Relaxed structures from a DFT study of Pt on Si's site at the 90° Shockley partial in Si (Fd-3m)

They can include metastable forms and reference structures, such as a clean host or a free molecule. Learned potentials proposed many of the starting structures, and made any amorphous part.

The defect in the dipole's cell (PtSi575), relaxed in r2SCAN:
576
Lattice="18.8602 -18.9094 0.0129 21.0645 18.9094 -0.0214 0 0 15.3992" pbc="T T T"
Si 19.637 -16.154 0.027
Si 21.825 -15.351 0.025
Si 15.05 -13.025 0.023
Si 21.734 -12.994 0.017
Si 17.277 -12.223 0.023
Si 23.919 -12.165 0.014
Si 10.55 -9.871 0.021
Si 17.253 -9.851 0.016
Si 23.895 -9.824 0.008
Si 19.481 -9.061 0.013
Si 19.516 -6.697 0.011
Si 8.26 -5.885 0.013
Si 15.07 -5.898 0.007
Si 21.745 -5.905 0.006
Si 28.33 -5.945 0.011
Si 28.361 -3.608 0.003
Si 8.186 -3.511 0.003
Si 15.169 -3.531 0.005
Si 21.854 -3.544 0.004
Si 34.763 -3.542 0.029
Si 3.679 -2.758 0.027
Si 17.443 -2.756 0.003
Si 17.743 -0.405 0.011
Si 36.618 -0.43 0.033
Si 1.078 0.394 0.043
Si 33.965 2.667 0.037
Si 7.341 2.792 0.004
Si 20.261 2.75 0.004
Si 13.745 2.897 0.017
Si 29.339 3.424 0.036
Si 22.512 3.543 0.002
Si 36.197 3.507 0.018
Si 15.954 3.609 0.006
Si 29.364 5.822 0.019
Si 16.015 5.945 0.009
Si 22.618 5.902 0.003
Si 31.611 6.635 0.007
Si 18.224 6.719 0.003
Si 24.863 6.676 0.004
Si 24.893 9.044 0.004
Si 11.644 9.071 -0.011
Si 18.244 9.067 0.008
Si 13.848 9.839 0.026
Si 27.129 9.826 0.015
Si 20.455 9.852 0.001
Si 20.42 12.207 0.002
Si 27.104 12.202 0.005
Si 15.995 13.002 0.019
Si 22.63 12.994 0.001
Si 22.535 15.352 0.003
Si 18.094 16.133 0.012
Si 30.56 -2.869 0.101
Si 3.346 -0.4 0.088
Si 7.631 0.428 0.076
Si 13.82 12.176 0.057
Si 13.35 0.615 0.263
Si 31.174 -0.646 0.456
Si 11.137 0.618 1.257
Si 11.721 -3.426 1.808
Pt 33.159 -0.448 1.806
Si 10.579 2.87 1.761
Si 18.417 -12.996 1.944
Si 25.027 -12.955 1.924
Si 13.896 -12.262 1.949
Si 20.625 -12.201 1.94
Si 13.895 -9.868 1.935
Si 20.595 -9.845 1.934
Si 27.194 -9.808 1.905
Si 16.132 -9.066 1.943
Si 29.415 -9.074 1.924
Si 9.432 -9.045 1.946
Si 22.804 -9.043 1.934
Si 16.168 -6.688 1.942
Si 22.835 -6.692 1.929
Si 29.413 -6.747 1.928
Si 9.436 -6.64 1.933
Si 18.414 -5.908 1.937
Si 25.052 -5.91 1.92
Si 11.687 -5.826 1.872
Si 25.147 -3.556 1.919
Si 18.52 -3.543 1.938
Si 20.772 -2.751 1.926
Si 27.37 -2.794 1.942
Si 14.058 -2.701 1.909
Si 21.055 -0.399 1.908
Si 27.691 -0.444 1.854
Si 23.33 0.388 1.853
Si 37.697 0.389 1.939
Si 23.625 2.738 1.912
Si 4.076 2.762 1.939
Si 16.968 2.758 1.935
Si 25.92 3.486 1.906
Si 6.228 3.611 1.908
Si 19.194 3.551 1.93
Si 12.713 3.733 1.921
Si 32.723 5.799 1.935
Si 19.296 5.907 1.928
Si 25.991 5.864 1.916
Si 12.735 6.042 1.93
Si 14.949 6.746 1.933
Si 21.522 6.698 1.926
Si 8.347 6.776 1.862
Si 28.268 9.025 1.938
Si 14.952 9.075 1.944
Si 21.555 9.058 1.928
Si 23.781 9.845 1.927
Si 17.148 9.864 1.93
Si 17.111 12.212 1.931
Si 23.755 12.21 1.928
Si 19.31 12.99 1.929
Si 25.979 13.007 1.93
Si 19.211 15.338 1.931
Si 21.397 16.141 1.926
Si 21.074 18.498 1.933
Si 16.316 -16.16 1.955
Si 18.518 -15.353 1.952
Si 31.61 -5.958 2.015
Si 4.833 -3.535 1.955
Si 7.057 -2.706 1.96
Si 33.718 -2.714 1.981
Si 14.531 -0.372 2.009
Si 4.478 0.414 2.007
Si 16.749 0.403 1.958
Si 30.406 2.634 2.016
Si 32.738 3.384 1.96
Si 28.253 6.624 1.956
Si 31.564 -3.609 2.071
Si 6.792 -0.34 2.111
Si 29.945 0.297 2.266
Si 11.235 -0.341 3.465
Si 34.381 0.246 3.728
Si 26.558 0.362 3.737
Si 9.469 3.686 3.696
Si 26.089 -9.07 3.837
Si 26.092 -6.743 3.845
Si 12.793 -6.634 3.827
Si 21.852 -3.548 3.846
Si 24.081 -2.759 3.838
Si 10.66 -2.649 3.756
Si 24.326 -0.407 3.802
Si 33.996 2.634 3.842
Si 13.686 2.785 3.827
Si 22.526 3.54 3.838
Si 22.629 5.904 3.844
Si 9.451 6.011 3.764
Si 24.877 6.681 3.839
Si 11.644 6.78 3.85
Si 18.234 9.049 3.85
Si 24.911 9.058 3.845
Si 27.146 12.251 3.849
Si 19.645 -16.149 3.877
Si 21.83 -15.344 3.875
Si 15.061 -13.029 3.868
Si 21.733 -12.994 3.865
Si 17.284 -12.224 3.868
Si 23.925 -12.195 3.858
Si 10.547 -9.873 3.868
Si 17.26 -9.856 3.862
Si 23.889 -9.852 3.854
Si 19.485 -9.064 3.859
Si 12.776 -9.035 3.85
Si 19.521 -6.702 3.856
Si 28.307 -6.041 3.851
Si 15.054 -5.872 3.865
Si 21.746 -5.905 3.853
Si 8.322 -5.805 3.867
Si 28.324 -3.737 3.86
Si 34.809 -3.564 3.877
Si 15.128 -3.493 3.869
Si 8.311 -3.389 3.858
Si 3.656 -2.766 3.871
Si 17.422 -2.742 3.864
Si 3.332 -0.406 3.876
Si 17.726 -0.392 3.918
Si 36.659 -0.42 3.872
Si 1.097 0.401 3.858
Si 13.432 0.427 3.901
Si 19.998 0.398 3.864
Si 26.996 2.694 3.863
Si 20.273 2.751 3.85
Si 7.296 2.894 3.859
Si 36.207 3.506 3.851
Si 15.902 3.558 3.855
Si 29.359 5.811 3.909
Si 15.992 5.911 3.857
Si 31.608 6.632 3.862
Si 18.206 6.697 3.851
Si 11.64 9.101 3.856
Si 13.856 9.833 3.872
Si 20.446 9.84 3.853
Si 27.15 9.858 3.854
Si 13.842 12.161 3.902
Si 20.414 12.194 3.854
Si 16.016 12.989 3.858
Si 22.621 12.985 3.851
Si 22.52 15.341 3.851
Si 18.127 16.138 3.866
Si 30.454 -2.877 4.023
Si 29.334 3.408 3.962
Si 7.704 0.603 4.127
Si 29.943 -0.624 4.507
Si 9.907 0.608 5.127
Si 27.717 -0.606 5.502
Si 10.446 2.853 5.629
Si 11.71 -3.435 5.741
Si 23.316 0.402 5.748
Si 8.356 6.749 5.714
Si 16.31 -16.159 5.805
Si 18.513 -15.355 5.803
Si 18.416 -12.998 5.796
Si 25.023 -12.944 5.797
Si 13.94 -12.214 5.789
Si 20.624 -12.206 5.792
Si 20.589 -9.851 5.787
Si 13.915 -9.836 5.773
Si 27.195 -9.827 5.758
Si 16.15 -9.051 5.784
Si 22.797 -9.058 5.779
Si 29.401 -9.063 5.792
Si 9.428 -9.048 5.792
Si 16.181 -6.683 5.779
Si 22.819 -6.711 5.779
Si 29.4 -6.74 5.798
Si 9.433 -6.647 5.789
Si 31.605 -5.995 5.841
Si 18.425 -5.905 5.779
Si 25.03 -5.939 5.77
Si 11.681 -5.833 5.766
Si 4.819 -3.552 5.787
Si 25.092 -3.602 5.771
Si 18.534 -3.546 5.776
Si 27.301 -2.886 5.759
Si 33.719 -2.787 5.807
Si 7.028 -2.709 5.775
Si 14.018 -2.695 5.818
Si 20.784 -2.749 5.772
Si 21.072 -0.399 5.778
Si 33.47 -0.421 5.75
Si 4.318 0.407 5.83
Si 16.591 0.409 5.842
Si 37.758 0.4 5.771
Si 4.078 2.772 5.788
Si 16.955 2.752 5.781
Si 23.604 2.752 5.771
Si 19.189 3.543 5.772
Si 25.879 3.523 5.767
Si 32.868 3.487 5.784
Si 6.235 3.63 5.803
Si 12.659 3.587 5.754
Si 12.704 5.933 5.76
Si 19.294 5.904 5.774
Si 25.973 5.89 5.773
Si 32.788 5.866 5.775
Si 14.915 6.703 5.781
Si 21.523 6.689 5.771
Si 28.23 6.659 5.802
Si 14.936 9.045 5.794
Si 21.555 9.049 5.774
Si 28.258 9.046 5.785
Si 17.141 9.832 5.773
Si 23.781 9.833 5.772
Si 17.118 12.178 5.772
Si 23.751 12.198 5.773
Si 19.312 12.983 5.783
Si 25.972 12.993 5.773
Si 19.227 15.335 5.788
Si 21.412 16.144 5.783
Si 21.142 18.509 5.782
Si 31.591 -3.673 5.888
Si 6.527 -0.374 5.886
Si 14.268 -0.333 5.946
Si 30.64 2.67 5.877
Si 31.268 0.366 6.149
Si 9.811 -0.373 7.314
Si 26.767 0.334 7.509
Si 10.408 -2.682 7.599
Si 24.449 -0.409 7.623
Si 34.535 0.373 7.641
Si 9.463 3.675 7.589
Si 9.441 5.998 7.641
Si 19.646 -16.149 7.73
Si 21.832 -15.347 7.727
Si 15.073 -12.997 7.721
Si 21.739 -12.99 7.717
Si 17.294 -12.202 7.722
Si 23.924 -12.161 7.713
Si 10.55 -9.869 7.716
Si 17.263 -9.837 7.715
Si 23.899 -9.819 7.707
Si 12.785 -9.056 7.7
Si 19.488 -9.052 7.712
Si 26.106 -9.038 7.683
Si 12.814 -6.669 7.677
Si 19.519 -6.691 7.71
Si 26.127 -6.698 7.695
Si 8.259 -5.884 7.714
Si 15.07 -5.897 7.705
Si 21.747 -5.9 7.704
Si 28.339 -5.931 7.716
Si 28.385 -3.586 7.718
Si 34.814 -3.637 7.701
Si 8.184 -3.511 7.704
Si 15.169 -3.53 7.703
Si 21.851 -3.541 7.703
Si 3.684 -2.759 7.73
Si 17.443 -2.754 7.701
Si 24.085 -2.751 7.691
Si 17.743 -0.404 7.708
Si 36.741 -0.414 7.699
Si 19.983 0.401 7.685
Si 27.023 2.693 7.655
Si 34.021 2.703 7.724
Si 7.338 2.79 7.705
Si 20.26 2.753 7.701
Si 13.745 2.896 7.715
Si 29.333 3.429 7.729
Si 22.511 3.544 7.697
Si 36.229 3.549 7.716
Si 15.954 3.608 7.704
Si 29.362 5.827 7.714
Si 16.015 5.944 7.705
Si 22.616 5.902 7.701
Si 31.61 6.637 7.697
Si 11.645 6.74 7.681
Si 18.225 6.718 7.7
Si 24.861 6.677 7.701
Si 24.891 9.044 7.703
Si 11.643 9.061 7.688
Si 18.246 9.066 7.703
Si 13.849 9.825 7.722
Si 20.457 9.847 7.702
Si 27.127 9.828 7.712
Si 20.425 12.2 7.706
Si 27.102 12.204 7.704
Si 16.023 12.941 7.697
Si 22.633 12.991 7.702
Si 22.542 15.349 7.706
Si 18.11 16.13 7.705
Si 30.599 -2.856 7.841
Si 3.366 -0.399 7.799
Si 1.111 0.4 7.76
Si 7.625 0.426 7.778
Si 13.829 12.157 7.753
Si 13.351 0.613 7.962
Si 31.141 -0.611 8.329
Si 11.137 0.616 8.956
Si 33.333 -0.609 9.363
Si 11.721 -3.425 9.508
Si 27.594 -0.427 9.549
Si 10.579 2.867 9.461
Si 18.423 -12.989 9.644
Si 25.023 -12.961 9.625
Si 13.896 -12.257 9.643
Si 20.63 -12.198 9.64
Si 13.892 -9.865 9.633
Si 20.597 -9.842 9.634
Si 27.185 -9.821 9.604
Si 16.132 -9.064 9.641
Si 29.403 -9.098 9.622
Si 9.432 -9.046 9.644
Si 22.805 -9.042 9.633
Si 29.399 -6.779 9.625
Si 16.166 -6.687 9.642
Si 22.833 -6.692 9.629
Si 9.436 -6.64 9.633
Si 18.413 -5.907 9.636
Si 25.048 -5.909 9.619
Si 11.688 -5.825 9.571
Si 25.137 -3.557 9.617
Si 18.517 -3.542 9.637
Si 33.746 -2.895 9.636
Si 27.353 -2.785 9.641
Si 14.059 -2.7 9.608
Si 20.767 -2.75 9.624
Si 21.046 -0.397 9.606
Si 23.317 0.391 9.55
Si 37.724 0.403 9.644
Si 23.619 2.741 9.611
Si 4.074 2.759 9.643
Si 16.968 2.76 9.635
Si 32.729 3.387 9.631
Si 25.911 3.491 9.603
Si 6.226 3.606 9.61
Si 19.194 3.553 9.631
Si 12.713 3.73 9.621
Si 32.719 5.8 9.622
Si 19.294 5.911 9.63
Si 25.987 5.867 9.615
Si 12.735 6.037 9.629
Si 28.248 6.632 9.65
Si 14.95 6.739 9.632
Si 21.522 6.697 9.628
Si 8.341 6.766 9.562
Si 28.266 9.03 9.635
Si 14.955 9.065 9.642
Si 21.554 9.056 9.631
Si 23.78 9.844 9.629
Si 17.153 9.85 9.633
Si 17.118 12.192 9.636
Si 23.754 12.209 9.632
Si 19.311 12.987 9.63
Si 25.978 13.006 9.632
Si 19.214 15.336 9.629
Si 21.398 16.141 9.628
Si 21.091 18.5 9.644
Si 16.326 -16.148 9.654
Si 18.526 -15.346 9.654
Si 31.592 -6.016 9.712
Si 4.833 -3.536 9.659
Si 7.057 -2.707 9.664
Si 14.533 -0.371 9.708
Si 4.478 0.412 9.723
Si 16.752 0.404 9.658
Si 30.378 2.647 9.714
Si 31.575 -3.694 9.771
Si 6.792 -0.341 9.819
Si 29.788 0.339 9.961
Si 11.236 -0.341 11.164
Si 34.263 0.343 11.349
Si 9.469 3.683 11.396
Si 26.086 -9.073 11.536
Si 26.088 -6.746 11.543
Si 12.793 -6.634 11.527
Si 28.303 -6.046 11.544
Si 28.324 -3.74 11.546
Si 21.845 -3.549 11.544
Si 24.069 -2.759 11.536
Si 10.661 -2.649 11.456
Si 24.291 -0.404 11.511
Si 36.562 -0.419 11.498
Si 26.507 0.37 11.451
Si 33.983 2.702 11.527
Si 13.687 2.785 11.528
Si 22.526 3.539 11.541
Si 36.206 3.529 11.545
Si 22.629 5.903 11.546
Si 9.45 6.007 11.463
Si 24.877 6.681 11.541
Si 11.642 6.772 11.55
Si 24.911 9.057 11.547
Si 18.102 16.144 11.548
Si 19.641 -16.15 11.582
Si 21.828 -15.346 11.578
Si 15.063 -13.014 11.564
Si 21.73 -12.995 11.567
Si 17.286 -12.216 11.566
Si 23.923 -12.197 11.559
Si 10.547 -9.875 11.566
Si 17.261 -9.851 11.561
Si 23.887 -9.854 11.555
Si 19.486 -9.062 11.559
Si 12.776 -9.035 11.55
Si 19.52 -6.702 11.555
Si 15.054 -5.871 11.565
Si 21.743 -5.905 11.552
Si 8.324 -5.807 11.567
Si 34.809 -3.607 11.59
Si 15.129 -3.493 11.57
Si 8.312 -3.391 11.559
Si 3.651 -2.767 11.576
Si 17.422 -2.742 11.565
Si 3.32 -0.408 11.592
Si 17.727 -0.391 11.62
Si 1.078 0.398 11.581
Si 13.434 0.427 11.601
Si 20 0.399 11.568
Si 26.978 2.698 11.563
Si 20.273 2.752 11.552
Si 7.296 2.892 11.56
Si 15.903 3.558 11.557
Si 29.35 5.827 11.604
Si 15.992 5.911 11.56
Si 31.606 6.629 11.557
Si 18.205 6.7 11.557
Si 11.638 9.091 11.554
Si 18.231 9.054 11.562
Si 13.857 9.813 11.573
Si 20.443 9.84 11.557
Si 27.151 9.857 11.555
Si 13.842 12.132 11.6
Si 20.409 12.196 11.558
Si 27.147 12.249 11.551
Si 16.016 12.962 11.567
Si 22.617 12.986 11.555
Si 22.514 15.343 11.556
Si 30.46 -2.883 11.697
Si 29.309 3.434 11.652
Si 7.707 0.602 11.83
Si 29.88 -0.631 12.141
Si 9.911 0.608 12.828
Si 27.692 -0.622 13.189
Si 33.38 -0.41 13.348
Si 10.448 2.854 13.33
Si 11.711 -3.436 13.441
Si 27.286 -2.902 13.446
Si 8.355 6.747 13.413
Si 16.284 -16.164 13.5
Si 18.496 -15.366 13.503
Si 18.405 -13.006 13.496
Si 25.021 -12.946 13.497
Si 13.935 -12.216 13.489
Si 20.615 -12.214 13.493
Si 20.583 -9.857 13.487
Si 13.913 -9.837 13.475
Si 27.192 -9.83 13.456
Si 9.43 -9.052 13.493
Si 16.148 -9.053 13.484
Si 22.791 -9.064 13.479
Si 29.398 -9.067 13.489
Si 16.18 -6.684 13.479
Si 22.813 -6.717 13.478
Si 29.394 -6.747 13.491
Si 9.435 -6.649 13.489
Si 31.601 -6.009 13.527
Si 18.425 -5.907 13.48
Si 25.023 -5.947 13.469
Si 11.682 -5.834 13.466
Si 4.819 -3.553 13.487
Si 25.08 -3.611 13.464
Si 18.533 -3.547 13.478
Si 20.784 -2.75 13.475
Si 33.686 -2.769 13.478
Si 7.028 -2.71 13.475
Si 14.019 -2.695 13.519
Si 21.071 -0.4 13.487
Si 4.32 0.407 13.532
Si 16.592 0.409 13.544
Si 23.313 0.401 13.467
Si 37.624 0.381 13.461
Si 30.611 2.694 13.549
Si 4.078 2.771 13.489
Si 16.956 2.752 13.483
Si 23.603 2.751 13.476
Si 19.19 3.543 13.475
Si 25.877 3.523 13.475
Si 32.844 3.493 13.487
Si 6.235 3.629 13.504
Si 12.66 3.588 13.455
Si 12.704 5.934 13.462
Si 19.295 5.903 13.477
Si 25.974 5.89 13.477
Si 32.781 5.87 13.48
Si 14.916 6.703 13.485
Si 21.524 6.689 13.473
Si 28.23 6.661 13.507
Si 14.935 9.045 13.501
Si 21.555 9.049 13.476
Si 28.259 9.046 13.488
Si 17.135 9.844 13.49
Si 23.781 9.833 13.474
Si 17.103 12.196 13.497
Si 23.75 12.198 13.473
Si 19.299 12.994 13.481
Si 25.972 12.992 13.474
Si 19.203 15.349 13.481
Si 21.393 16.147 13.483
Si 21.058 18.505 13.481
Si 31.576 -3.692 13.568
Si 6.528 -0.375 13.588
Si 14.268 -0.333 13.647
Si 31.187 0.387 13.738
Si 9.816 -0.373 15.013
Si 26.807 0.321 15.224
Si 10.409 -2.682 15.299
Si 24.473 -0.414 15.332
Si 34.344 0.284 15.347
Si 9.466 3.678 15.289
Si 9.443 6.002 15.341
Si 12.785 -9.057 15.402
Si 26.101 -9.044 15.382
Si 12.815 -6.67 15.378
Si 26.12 -6.708 15.393
Si 24.091 -2.754 15.392
Si 19.982 0.4 15.391
Si 27.032 2.685 15.358
Si 11.646 6.747 15.382
